Relaxed crystal structures

Na6LiBa2 (P-3m1), relaxed in r2SCAN+rVV10:
{"group": "P-3m1", "cell": {"a": 7.525, "c": 7.755}, "sites": [["Na", "6i", 0.1734, 0.8266, 0.3315], ["Li", "1a", 0, 0, 0], ["Ba", "2d", "1/3", "2/3", 0.8704]]}

Na6LiBa2 (C2/m), relaxed in r2SCAN+rVV10:
{"group": "C2/m", "cell": {"a": 7.167, "b": 11.912, "c": 10.074, "beta": 118.75}, "sites": [["Na", "4f", 0.25, 0.25, 0.5], ["Na", "8j", 0.2347, 0.3401, 0.8457], ["Li", "2d", 0, 0.5, 0.5], ["Ba", "4i", 0.1781, 0, 0.7595]]}

ScZr3 (P63/mmc), no spin, relaxed in r2SCAN+rVV10:
{"group": "P6_3/mmc", "cell": {"a": 6.494, "c": 5.109}, "sites": [["Sc", "2c", "1/3", "2/3", 0.25], ["Zr", "6h", 0.8326, 0.6652, 0.25]]}
